Relaxed point defects in Zr4AlC3 (P63/mmc)

Each is one defect in a periodic cell, named by the atoms that it adds and removes. Nearby atoms may have rearranged, and its site needn't be the most stable one. Unless it was free, the lattice is the bulk crystal's, which may come from another functional.

One interstitial He atom (Al8C24HeZr32), relaxed in r2SCAN with the lattice free:
65
Lattice="3.3445 5.7929 0 3.3445 -5.7929 0 0 0 -25.3374" pbc="T T T"
Zr 3.353 -3.858 -24.051
Zr 5.031 -0.951 -24.051
Zr 3.366 1.934 -24.051
Zr 1.687 -0.958 -24.047
C 3.347 -1.917 -22.584
C 1.687 0.959 -22.584
C 5.031 0.973 -22.572
C 3.371 3.876 -22.584
Zr 1.687 2.904 -21.453
Zr 1.687 -2.865 -21.399
Zr 0.035 -0.005 -21.399
Zr 3.339 -0.005 -21.399
He 5.031 0.973 -20.077
Al 1.687 -0.958 -19.02
Al 3.62 -3.704 -18.948
Al 5.031 -1.259 -18.948
Al 3.098 2.089 -18.948
Zr 1.687 -2.884 -16.641
Zr 0.019 0.005 -16.641
Zr 3.355 0.005 -16.641
Zr 1.687 2.904 -16.517
C 5.031 0.973 -15.479
C 3.345 -1.915 -15.428
C 1.687 0.956 -15.428
C 3.374 3.877 -15.428
Zr 3.352 -3.859 -13.97
Zr 1.687 -0.958 -13.986
Zr 5.031 -0.95 -13.97
Zr 3.367 1.934 -13.97
C 1.687 -2.892 -12.66
C 0.012 0.009 -12.66
C 3.361 0.009 -12.66
C 1.687 2.904 -12.663
Zr 3.359 -1.923 -11.351
Zr 1.687 0.972 -11.351
Zr 3.36 3.869 -11.351
Zr 5.031 0.973 -11.347
C 3.359 -3.855 -9.878
C 1.687 -0.958 -9.881
C 5.031 -0.959 -9.878
C 3.359 1.938 -9.878
Zr 1.687 -2.889 -8.714
Zr 0.015 0.007 -8.714
Zr 3.359 0.007 -8.714
Zr 1.687 2.904 -8.714
Al 3.357 -1.922 -6.342
Al 1.687 0.97 -6.342
Al 5.031 0.973 -6.343
Al 3.361 3.87 -6.342
Zr 1.687 -2.889 -3.975
Zr 0.014 0.007 -3.975
Zr 3.359 0.007 -3.975
Zr 1.687 2.904 -3.975
C 3.36 -3.854 -2.806
C 1.687 -0.958 -2.804
C 5.031 -0.959 -2.806
C 3.358 1.939 -2.806
Zr 3.359 -1.924 -1.338
Zr 1.687 0.973 -1.338
Zr 5.031 0.973 -1.342
Zr 3.359 3.869 -1.338
C 1.687 -2.892 -0.025
C 0.012 0.009 -0.025
C 3.362 0.009 -0.025
C 1.687 2.904 -0.023

One interstitial Be atom (Al14BeC42Zr56), relaxed in r2SCAN with the lattice free:
113
Lattice="6.6834 5.788 0 1.6708 -8.682 0 0 0 -25.2808" pbc="T T T"
Zr 1.677 -6.759 -23.957
Zr 3.347 -3.872 -23.968
Zr 6.692 -3.85 -23.968
Zr 1.674 -0.959 -23.957
Zr 5.001 -0.964 -23.968
Zr 3.336 1.926 -23.957
Zr 6.685 1.928 -23.991
C 1.679 -4.843 -22.514
C 5.012 -4.829 -22.505
C 3.34 -1.928 -22.505
C 6.688 -1.93 -22.505
C 1.672 0.963 -22.489
C 4.995 0.967 -22.514
C 6.697 3.872 -22.514
Zr 1.675 -2.936 -21.374
Zr 5.014 -2.895 -21.351
Zr 6.648 0.016 -21.374
Zr 5.047 2.915 -21.374
Zr 1.685 -8.663 -21.274
Zr 3.354 -5.811 -21.274
Zr 3.319 -0.001 -21.274
Al 1.396 -6.475 -18.966
Al 6.54 -3.92 -18.966
Al 3.364 -3.705 -18.966
Al 1.568 -1.345 -18.966
Al 5.138 -1.062 -18.966
Be 1.672 0.963 -18.966
Al 6.685 1.928 -18.966
Al 3.723 2.028 -18.966
Zr 1.685 -8.663 -16.659
Zr 3.354 -5.811 -16.659
Zr 3.319 -0.001 -16.659
Zr 1.675 -2.936 -16.559
Zr 5.014 -2.895 -16.581
Zr 6.648 0.016 -16.559
Zr 5.047 2.915 -16.559
C 1.679 -4.843 -15.419
C 5.012 -4.829 -15.428
C 3.34 -1.928 -15.428
C 6.688 -1.93 -15.428
C 1.672 0.963 -15.443
C 4.995 0.967 -15.419
C 6.697 3.872 -15.419
Zr 1.677 -6.759 -13.975
Zr 3.347 -3.872 -13.964
Zr 6.692 -3.85 -13.964
Zr 1.674 -0.959 -13.975
Zr 5.001 -0.964 -13.964
Zr 3.336 1.926 -13.975
Zr 6.684 1.928 -13.942
C 3.342 -5.79 -12.65
C 0.002 -0.001 -12.65
C 3.343 -0.001 -12.65
C 1.672 -2.895 -12.647
C 5.014 -2.895 -12.648
C 6.685 -0.002 -12.647
C 5.013 2.892 -12.647
Zr 1.674 -4.828 -11.335
Zr 5.015 -4.826 -11.339
Zr 3.341 -1.932 -11.339
Zr 6.684 -1.929 -11.339
Zr 1.672 0.963 -11.338
Zr 5.01 0.963 -11.335
Zr 6.687 3.861 -11.335
C 1.672 -6.753 -9.867
C 3.342 -3.86 -9.866
C 6.685 -3.861 -9.866
C 1.671 -0.967 -9.867
C 5.014 -0.965 -9.866
C 3.343 1.928 -9.867
C 6.684 1.928 -9.862
Zr 3.344 -5.79 -8.699
Zr 1.673 -2.895 -8.698
Zr 5.014 -2.895 -8.701
Zr 0.001 0 -8.699
Zr 3.342 -0.002 -8.699
Zr 6.684 -0.003 -8.698
Zr 5.013 2.894 -8.698
Al 1.68 -4.826 -6.326
Al 5.01 -4.818 -6.326
Al 3.35 -1.93 -6.326
Al 6.681 -1.938 -6.326
Al 1.672 0.963 -6.326
Al 5.008 0.957 -6.326
Al 6.682 3.865 -6.326
Zr 3.344 -5.79 -3.953
Zr 1.673 -2.895 -3.954
Zr 5.014 -2.895 -3.951
Zr 0.001 0 -3.953
Zr 3.342 -0.002 -3.953
Zr 6.684 -0.003 -3.954
Zr 5.013 2.894 -3.954
C 1.672 -6.753 -2.784
C 3.342 -3.86 -2.786
C 6.685 -3.861 -2.786
C 1.671 -0.967 -2.784
C 5.014 -0.965 -2.786
C 3.343 1.928 -2.784
C 6.684 1.928 -2.79
Zr 1.674 -4.828 -1.316
Zr 5.015 -4.826 -1.312
Zr 3.341 -1.932 -1.312
Zr 6.684 -1.929 -1.312
Zr 1.672 0.963 -1.314
Zr 5.01 0.963 -1.316
Zr 6.687 3.861 -1.316
C 3.342 -5.79 -0.002
C 1.672 -2.895 -0.005
C 5.014 -2.895 -0.004
C 0.002 -0.001 -0.002
C 3.343 -0.001 -0.002
C 6.685 -0.002 -0.005
C 5.013 2.892 -0.005

One interstitial B atom (Al14BC42Zr56), relaxed in r2SCAN with the lattice free:
113
Lattice="6.6785 5.7837 0 1.6696 -8.6756 0 0 0 -25.2263" pbc="T T T"
Zr 1.671 -6.749 -23.952
Zr 3.338 -3.861 -23.951
Zr 6.677 -3.856 -23.955
Zr 1.669 -0.962 -23.951
Zr 5.014 -0.966 -23.951
Zr 3.341 1.924 -23.955
Zr 6.682 1.928 -23.955
C 1.672 -4.821 -22.483
C 5.009 -4.82 -22.482
C 3.34 -1.929 -22.476
C 6.679 -1.929 -22.483
C 1.671 0.961 -22.483
C 5.01 0.961 -22.482
C 6.681 3.855 -22.482
Zr 3.341 -5.787 -21.313
Zr 1.669 -2.893 -21.312
Zr 5.011 -2.895 -21.312
Zr 3.341 0 -21.312
Zr 6.681 0 -21.313
Zr 5.01 2.89 -21.315
Zr 6.678 5.783 -21.313
Al 1.671 -6.749 -18.94
Al 3.343 -3.869 -18.94
Al 6.686 -3.867 -18.94
Al 1.66 -0.962 -18.94
Al 5.019 -0.958 -18.94
Al 3.346 1.937 -18.94
Al 6.668 1.926 -18.94
Zr 3.341 -5.787 -16.567
Zr 1.669 -2.893 -16.568
Zr 5.011 -2.895 -16.568
Zr 3.341 0 -16.568
Zr 6.681 0 -16.567
Zr 5.01 2.89 -16.565
Zr 6.678 5.783 -16.567
C 1.672 -4.821 -15.397
C 5.009 -4.82 -15.398
C 3.34 -1.929 -15.403
C 6.679 -1.929 -15.397
C 1.671 0.961 -15.397
C 5.01 0.961 -15.398
C 6.681 3.855 -15.398
Zr 1.671 -6.749 -13.928
Zr 3.338 -3.861 -13.929
Zr 6.677 -3.856 -13.924
Zr 1.669 -0.962 -13.929
Zr 5.014 -0.966 -13.929
Zr 3.341 1.924 -13.924
Zr 6.682 1.928 -13.924
C 3.339 -5.785 -12.614
C 1.672 -2.895 -12.617
C 5.011 -2.891 -12.617
C 0.002 -0.001 -12.614
C 3.338 -0.002 -12.617
C 6.68 -0.002 -12.614
C 5.01 2.89 -12.619
Zr 1.669 -4.83 -11.287
Zr 5 -4.831 -11.297
Zr 3.34 -1.929 -11.316
Zr 6.688 -1.927 -11.287
Zr 1.664 0.969 -11.287
Zr 5.024 0.959 -11.297
Zr 6.676 3.868 -11.297
C 1.671 -6.749 -9.828
C 3.33 -3.873 -9.838
C 6.686 -3.849 -9.845
C 5.029 -0.966 -9.838
C 1.662 -0.949 -9.838
C 3.33 1.928 -9.845
C 6.684 1.917 -9.845
Zr 1.665 -2.866 -8.699
Zr 4.989 -2.912 -8.699
Zr 3.367 -0.01 -8.699
Zr 5.01 2.89 -8.704
Zr 3.314 -5.812 -8.585
Zr 8.339 -2.857 -8.585
Zr 6.716 -0.01 -8.585
B 1.671 -6.749 -6.327
Al 5.219 -4.759 -6.327
Al 1.703 -4.541 -6.327
Al 6.421 -2.041 -6.327
Al 3.34 -1.929 -6.327
Al 1.897 0.794 -6.327
Al 4.851 1.112 -6.327
Al 6.629 3.642 -6.327
Zr 3.314 -5.812 -4.068
Zr 8.339 -2.857 -4.068
Zr 6.716 -0.01 -4.068
Zr 1.665 -2.866 -3.954
Zr 4.989 -2.912 -3.954
Zr 3.367 -0.01 -3.954
Zr 5.01 2.89 -3.95
C 1.671 -6.749 -2.825
C 3.33 -3.873 -2.815
C 6.686 -3.849 -2.809
C 5.029 -0.966 -2.815
C 1.662 -0.949 -2.815
C 3.33 1.928 -2.809
C 6.684 1.917 -2.809
Zr 1.669 -4.83 -1.367
Zr 5 -4.831 -1.357
Zr 6.688 -1.927 -1.367
Zr 1.664 0.969 -1.367
Zr 5.024 0.959 -1.357
Zr 6.676 3.868 -1.357
Zr 3.34 -1.929 -1.338
C 3.339 -5.785 -0.04
C 1.672 -2.895 -0.036
C 5.011 -2.891 -0.036
C 0.002 -0.001 -0.04
C 3.338 -0.002 -0.036
C 6.68 -0.002 -0.04
C 5.01 2.89 -0.034

One interstitial N atom (Al14C42NZr56), relaxed in r2SCAN with the lattice free:
113
Lattice="6.6852 5.7896 0 1.6713 -8.6844 0 0 0 -25.2709" pbc="T T T"
C 3.336 -5.795 -25.251
C 1.666 -2.9 -25.264
C 5.006 -2.903 -25.265
C 3.335 -0.003 -25.265
C 6.682 -0.005 -25.265
C 5.008 2.888 -25.264
C 6.678 5.784 -25.264
Zr 6.675 -3.866 -23.955
Zr 1.666 -0.967 -23.955
Zr 5.008 -0.971 -23.958
Zr 6.682 1.921 -23.955
Zr 1.672 -6.755 -23.938
Zr 3.337 -3.874 -23.938
Zr 3.329 1.928 -23.938
C 1.662 -4.825 -22.473
C 5.013 -4.83 -22.473
C 3.335 -1.937 -22.492
C 6.681 -1.936 -22.492
C 1.662 0.954 -22.473
C 5.007 0.961 -22.492
C 6.679 3.854 -22.486
Zr 1.663 -2.896 -21.322
Zr 5.007 -2.896 -21.327
Zr 3.34 -0.007 -21.327
Zr 6.676 -0.009 -21.327
Zr 5.013 2.888 -21.322
Zr 6.676 5.78 -21.322
Zr 3.336 -5.795 -21.188
Al 1.63 -6.801 -18.951
N 3.336 -5.795 -18.951
Al 6.601 -3.894 -18.951
Al 3.318 -3.815 -18.951
Al 5.008 -0.971 -18.951
Al 1.68 -0.889 -18.951
Al 3.389 1.914 -18.951
Al 6.742 1.87 -18.951
Zr 3.336 -5.795 -16.714
Zr 1.663 -2.896 -16.58
Zr 5.007 -2.896 -16.575
Zr 3.34 -0.007 -16.575
Zr 6.676 -0.009 -16.575
Zr 5.013 2.888 -16.58
Zr 6.676 5.78 -16.58
C 1.662 -4.825 -15.429
C 5.013 -4.83 -15.429
C 3.335 -1.937 -15.41
C 6.681 -1.936 -15.41
C 1.662 0.954 -15.429
C 5.007 0.961 -15.41
C 6.679 3.854 -15.416
Zr 1.672 -6.755 -13.964
Zr 3.337 -3.874 -13.964
Zr 3.329 1.928 -13.964
Zr 6.675 -3.866 -13.947
Zr 1.666 -0.967 -13.947
Zr 5.008 -0.971 -13.944
Zr 6.682 1.921 -13.947
C 3.336 -5.795 -12.651
C 1.666 -2.9 -12.638
C 5.006 -2.903 -12.637
C 3.335 -0.003 -12.637
C 6.682 -0.005 -12.637
C 5.008 2.888 -12.638
C 6.678 5.784 -12.638
Zr 1.666 -4.831 -11.325
Zr 5.007 -4.831 -11.325
Zr 3.337 -1.939 -11.326
Zr 6.682 -1.933 -11.326
Zr 1.665 0.96 -11.325
Zr 5.004 0.96 -11.326
Zr 6.679 3.854 -11.324
C 1.665 -6.76 -9.858
C 3.337 -3.865 -9.858
C 6.68 -3.867 -9.856
C 1.664 -0.971 -9.856
C 5.008 -0.971 -9.856
C 3.336 1.924 -9.858
C 6.68 1.925 -9.856
Zr 3.336 -5.795 -8.69
Zr 1.666 -2.901 -8.689
Zr 5.008 -2.9 -8.689
Zr 3.336 -0.006 -8.689
Zr 6.678 -0.005 -8.689
Zr 5.007 2.889 -8.689
Zr 6.679 5.785 -8.689
Al 1.662 -4.829 -6.316
Al 5.01 -4.829 -6.316
Al 3.338 -1.933 -6.316
Al 6.676 -1.935 -6.316
Al 1.665 0.956 -6.316
Al 5.009 0.956 -6.316
Al 6.679 3.854 -6.316
Zr 3.336 -5.795 -3.941
Zr 1.666 -2.901 -3.943
Zr 5.008 -2.9 -3.942
Zr 3.336 -0.006 -3.942
Zr 6.678 -0.005 -3.942
Zr 5.007 2.889 -3.943
Zr 6.679 5.785 -3.943
C 1.665 -6.76 -2.773
C 3.337 -3.865 -2.773
C 6.68 -3.867 -2.775
C 1.664 -0.971 -2.775
C 5.008 -0.971 -2.776
C 3.336 1.924 -2.773
C 6.68 1.925 -2.775
Zr 1.666 -4.831 -1.306
Zr 5.007 -4.831 -1.306
Zr 3.337 -1.939 -1.305
Zr 6.682 -1.933 -1.305
Zr 1.665 0.96 -1.306
Zr 5.004 0.96 -1.305
Zr 6.679 3.854 -1.307

One interstitial O atom (Al14C42OZr56), relaxed in r2SCAN with the lattice free:
113
Lattice="8.3502 -2.8917 -0.0141 1.6679 -8.6811 -0.0083 0.037 -0.0173 -25.3918" pbc="T T T"
Zr 6.732 -9.663 -24.129
Zr 1.726 -6.774 -24.107
Zr 5.067 -6.761 -24.119
Zr 8.402 -6.769 -24.129
Zr 3.396 -3.879 -24.113
Zr 6.733 -3.872 -24.107
Zr 1.724 -0.983 -24.103
C 6.746 -7.721 -22.681
C 1.729 -4.86 -22.663
C 5.065 -4.835 -22.653
C 3.391 -1.946 -22.654
C 8.417 -10.643 -22.635
C 3.383 -7.741 -22.628
C 8.408 -4.825 -22.632
Zr 5.1 -8.676 -21.51
Zr 8.401 -8.698 -21.506
Zr 3.404 -5.807 -21.464
Zr 6.738 -5.797 -21.478
Zr 1.721 -2.957 -21.491
Zr 5.046 -2.904 -21.468
Zr 1.73 -8.701 -21.437
Al 2.343 -1.334 -19.294
Al 6.82 -9.592 -19.079
Al 8.277 -6.857 -19.082
Al 5.11 -6.745 -19.077
Al 1.673 -6.383 -19.059
Al 6.371 -4.007 -19.066
Al 3.417 -3.945 -19.066
O 1.608 -0.922 -17.752
Zr 1.701 -8.693 -16.664
Zr 4.969 -8.688 -16.651
Zr 1.663 -2.849 -16.652
Zr 8.347 -8.661 -16.631
Zr 3.332 -5.753 -16.635
Zr 6.656 -5.803 -16.637
Zr 5.018 -2.877 -16.648
C 8.327 -10.592 -15.487
C 3.324 -7.706 -15.464
C 6.684 -7.698 -15.463
C 1.672 -4.827 -15.456
C 5.009 -4.807 -15.47
C 8.341 -4.805 -15.473
C 3.328 -1.918 -15.46
Zr 6.674 -9.636 -14.008
Zr 1.667 -6.741 -13.999
Zr 5.004 -6.745 -14
Zr 8.346 -6.739 -14.005
Zr 3.334 -3.845 -14
Zr 6.679 -3.845 -14.008
Zr 1.666 -0.956 -13.977
C 10.014 -11.563 -12.701
C 5.006 -8.67 -12.69
C 8.347 -8.671 -12.694
C 3.336 -5.777 -12.684
C 6.677 -5.777 -12.689
C 1.667 -2.885 -12.682
C 5.01 -2.884 -12.686
Zr 8.348 -10.6 -11.382
Zr 3.337 -7.707 -11.37
Zr 6.678 -7.707 -11.377
Zr 1.669 -4.814 -11.368
Zr 5.008 -4.813 -11.375
Zr 8.348 -4.814 -11.375
Zr 3.342 -1.919 -11.365
C 6.679 -9.637 -9.911
C 1.67 -6.744 -9.902
C 5.011 -6.743 -9.905
C 8.351 -6.743 -9.911
C 3.341 -3.85 -9.901
C 6.681 -3.849 -9.906
C 1.672 -0.957 -9.897
Zr 10.021 -11.565 -8.749
Zr 5.012 -8.674 -8.737
Zr 8.352 -8.673 -8.743
Zr 3.342 -5.779 -8.734
Zr 6.682 -5.779 -8.739
Zr 1.672 -2.886 -8.729
Zr 5.014 -2.886 -8.734
Al 8.358 -10.606 -6.371
Al 3.339 -7.708 -6.362
Al 6.688 -7.708 -6.367
Al 1.673 -4.821 -6.358
Al 5.019 -4.818 -6.362
Al 8.353 -4.812 -6.368
Al 3.35 -1.924 -6.359
Zr 1.679 -8.678 -3.983
Zr 5.019 -8.677 -3.99
Zr 8.359 -8.677 -3.994
Zr 3.35 -5.784 -3.985
Zr 6.69 -5.783 -3.99
Zr 1.68 -2.89 -3.982
Zr 5.021 -2.89 -3.986
C 6.69 -9.642 -2.827
C 1.68 -6.75 -2.817
C 5.022 -6.749 -2.822
C 8.362 -6.749 -2.827
C 3.352 -3.855 -2.817
C 6.693 -3.855 -2.822
C 1.683 -0.962 -2.814
Zr 8.363 -10.607 -1.357
Zr 6.693 -7.714 -1.355
Zr 8.363 -4.819 -1.353
Zr 3.354 -7.716 -1.347
Zr 1.684 -4.821 -1.345
Zr 5.023 -4.82 -1.35
Zr 3.354 -1.928 -1.346
C 1.685 -8.683 -0.034
C 5.023 -8.679 -0.04
C 8.366 -8.682 -0.046
C 3.354 -5.788 -0.037
C 6.696 -5.783 -0.041
C 1.686 -2.891 -0.033
C 5.029 -2.892 -0.036

One interstitial Li atom (Al14C42LiZr56), relaxed in r2SCAN with the lattice free:
113
Lattice="6.6888 5.7927 0 1.6722 -8.689 0 0 0 -25.3422" pbc="T T T"
Zr 3.35 -3.865 -24.053
Zr 6.693 -3.852 -24.053
Zr 5.01 -0.963 -24.053
Zr 6.69 1.934 -24.072
Zr 1.676 -6.757 -24.04
Zr 1.674 -0.959 -24.04
Zr 3.343 1.933 -24.04
C 1.68 -4.842 -22.598
C 5.019 -4.824 -22.577
C 3.345 -1.929 -22.577
C 6.689 -1.927 -22.577
C 4.999 0.971 -22.598
C 6.702 3.879 -22.598
C 1.673 0.968 -22.536
Zr 1.672 -2.932 -21.45
Zr 6.657 0.023 -21.45
Zr 5.052 2.917 -21.45
Zr 3.353 -5.78 -21.382
Zr 5.018 -2.893 -21.413
Zr 8.349 -2.892 -21.382
Zr 3.351 -0.009 -21.382
Al 1.392 -6.325 -19.012
Al 6.599 -3.918 -19.012
Al 3.34 -3.751 -19.012
Al 1.441 -1.422 -19.012
Al 5.114 -1.012 -19.012
Li 1.673 0.968 -19.012
Al 6.69 1.934 -19.012
Al 3.859 1.962 -19.012
Zr 3.353 -5.78 -16.643
Zr 1.672 -2.932 -16.574
Zr 5.018 -2.893 -16.612
Zr 8.349 -2.892 -16.643
Zr 3.351 -0.009 -16.643
Zr 6.657 0.023 -16.574
Zr 5.052 2.917 -16.574
C 1.673 0.968 -15.489
C 1.68 -4.842 -15.427
C 5.019 -4.824 -15.448
C 3.345 -1.929 -15.448
C 6.689 -1.927 -15.448
C 4.999 0.971 -15.427
C 6.702 3.879 -15.427
Zr 1.676 -6.757 -13.984
Zr 3.35 -3.865 -13.972
Zr 6.693 -3.852 -13.972
Zr 1.674 -0.959 -13.984
Zr 5.01 -0.963 -13.972
Zr 3.343 1.933 -13.984
Zr 6.69 1.934 -13.953
C 1.674 -8.685 -12.664
C 3.346 -5.791 -12.664
C 1.674 -2.892 -12.662
C 5.018 -2.893 -12.661
C 3.344 0.003 -12.664
C 6.69 0.002 -12.662
C 5.017 2.899 -12.662
Zr 5.018 -4.825 -11.351
Zr 3.344 -1.928 -11.351
Zr 6.691 -1.927 -11.351
Zr 1.673 0.968 -11.355
Zr 1.675 -4.826 -11.349
Zr 5.016 0.968 -11.349
Zr 6.691 3.866 -11.349
C 1.673 -6.755 -9.882
C 3.345 -3.859 -9.881
C 6.69 -3.859 -9.881
C 1.673 -0.963 -9.882
C 5.018 -0.962 -9.881
C 3.346 1.934 -9.882
C 6.69 1.934 -9.879
Zr 1.674 -8.685 -8.715
Zr 3.346 -5.791 -8.715
Zr 1.674 -2.894 -8.714
Zr 5.018 -2.893 -8.716
Zr 3.344 0.003 -8.715
Zr 6.69 0.002 -8.714
Zr 5.018 2.9 -8.714
Al 1.679 -4.828 -6.341
Al 5.014 -4.824 -6.341
Al 3.347 -1.925 -6.341
Al 6.691 -1.931 -6.341
Al 1.673 0.968 -6.341
Al 5.011 0.965 -6.341
Al 6.69 3.872 -6.341
Zr 1.674 -8.685 -3.967
Zr 3.346 -5.791 -3.967
Zr 1.674 -2.894 -3.969
Zr 5.018 -2.893 -3.967
Zr 3.344 0.003 -3.967
Zr 6.69 0.002 -3.969
Zr 5.018 2.9 -3.969
C 1.673 -6.755 -2.801
C 3.345 -3.859 -2.802
C 6.69 -3.859 -2.802
C 1.673 -0.963 -2.801
C 5.018 -0.962 -2.802
C 3.346 1.934 -2.801
C 6.69 1.934 -2.804
Zr 1.675 -4.826 -1.333
Zr 5.018 -4.825 -1.331
Zr 3.344 -1.928 -1.331
Zr 6.691 -1.927 -1.331
Zr 1.673 0.968 -1.328
Zr 5.016 0.968 -1.333
Zr 6.691 3.866 -1.333
C 1.674 -8.685 -0.018
C 3.346 -5.791 -0.018
C 1.674 -2.892 -0.021
C 5.018 -2.893 -0.021
C 3.344 0.003 -0.018
C 6.69 0.002 -0.021
C 5.017 2.899 -0.021

One interstitial F atom (Al14C42FZr56), relaxed in r2SCAN with the lattice free:
113
Lattice="8.3577 -2.8935 0 1.6701 -8.6845 0 0 0 -25.2951" pbc="T T T"
Zr 6.685 -9.67 -24.017
Zr 1.675 -6.771 -24
Zr 5.008 -6.778 -23.997
Zr 8.357 -6.779 -24.023
Zr 3.345 -3.889 -24.004
Zr 6.684 -3.881 -24.024
Zr 1.674 -0.984 -24.022
C 8.356 -10.629 -22.566
C 6.679 -7.744 -22.565
C 8.357 -4.844 -22.575
C 3.347 -1.954 -22.572
C 3.346 -7.72 -22.507
C 1.691 -4.86 -22.516
C 4.996 -4.86 -22.517
Zr 5.021 -8.73 -21.369
Zr 8.341 -8.701 -21.377
Zr 6.704 -5.815 -21.398
Zr 1.672 -2.899 -21.407
Zr 5.019 -2.911 -21.389
Zr 8.339 -2.922 -21.398
Zr 3.342 -5.811 -21.271
Al 6.764 -9.71 -19.001
Al 5.656 -7.101 -19.001
Al 1.348 -6.982 -19.001
Al 8.477 -6.708 -19.001
F 3.119 -5.963 -19.001
Al 6.662 -3.938 -19.001
Al 3.323 -3.195 -19.001
Al 1.527 -0.965 -19.001
Zr 3.342 -5.811 -16.731
Zr 5.021 -8.73 -16.633
Zr 8.341 -8.701 -16.624
Zr 6.704 -5.815 -16.603
Zr 1.672 -2.899 -16.595
Zr 5.019 -2.911 -16.613
Zr 8.339 -2.922 -16.603
C 3.346 -7.72 -15.495
C 1.691 -4.86 -15.485
C 4.996 -4.86 -15.485
C 8.356 -10.629 -15.436
C 6.679 -7.744 -15.437
C 8.357 -4.844 -15.426
C 3.347 -1.954 -15.429
Zr 6.685 -9.67 -13.985
Zr 1.675 -6.771 -14.002
Zr 5.008 -6.778 -14.004
Zr 8.357 -6.779 -13.978
Zr 3.345 -3.889 -13.997
Zr 6.684 -3.881 -13.978
Zr 1.674 -0.984 -13.979
C 5.012 -8.704 -12.673
C 8.361 -8.706 -12.673
C 3.343 -5.813 -12.682
C 6.685 -5.813 -12.676
C 1.672 -2.917 -12.675
C 5.013 -2.92 -12.672
C 8.357 -2.915 -12.676
Zr 8.358 -10.634 -11.363
Zr 3.341 -7.74 -11.364
Zr 6.683 -7.741 -11.363
Zr 1.673 -4.847 -11.363
Zr 5.014 -4.85 -11.363
Zr 8.358 -4.846 -11.361
Zr 3.344 -1.954 -11.362
C 6.685 -9.671 -9.892
C 1.671 -6.778 -9.894
C 5.014 -6.776 -9.895
C 8.358 -6.776 -9.893
C 3.342 -3.882 -9.894
C 6.686 -3.882 -9.893
C 1.671 -0.987 -9.893
Zr 5.013 -8.707 -8.725
Zr 8.357 -8.705 -8.726
Zr 3.343 -5.812 -8.727
Zr 6.686 -5.812 -8.726
Zr 1.672 -2.917 -8.726
Zr 5.015 -2.917 -8.725
Zr 8.357 -2.916 -8.726
Al 8.356 -10.64 -6.353
Al 3.34 -7.746 -6.353
Al 6.689 -7.74 -6.353
Al 1.668 -4.844 -6.353
Al 5.018 -4.847 -6.353
Al 8.356 -4.846 -6.353
Al 3.34 -1.949 -6.353
Zr 5.013 -8.707 -3.981
Zr 8.357 -8.705 -3.981
Zr 3.343 -5.812 -3.979
Zr 6.686 -5.812 -3.98
Zr 1.672 -2.917 -3.98
Zr 5.015 -2.917 -3.981
Zr 8.357 -2.916 -3.98
C 6.685 -9.671 -2.815
C 1.671 -6.778 -2.812
C 5.014 -6.776 -2.812
C 8.358 -6.776 -2.813
C 3.342 -3.882 -2.812
C 6.686 -3.882 -2.814
C 1.671 -0.987 -2.814
Zr 8.358 -10.634 -1.344
Zr 3.341 -7.74 -1.342
Zr 6.683 -7.741 -1.344
Zr 1.673 -4.847 -1.343
Zr 5.014 -4.85 -1.343
Zr 8.358 -4.846 -1.345
Zr 3.344 -1.954 -1.344
C 5.012 -8.704 -0.034
C 8.361 -8.706 -0.033
C 3.343 -5.813 -0.024
C 6.685 -5.813 -0.03
C 1.672 -2.917 -0.031
C 5.013 -2.92 -0.034
C 8.357 -2.915 -0.031
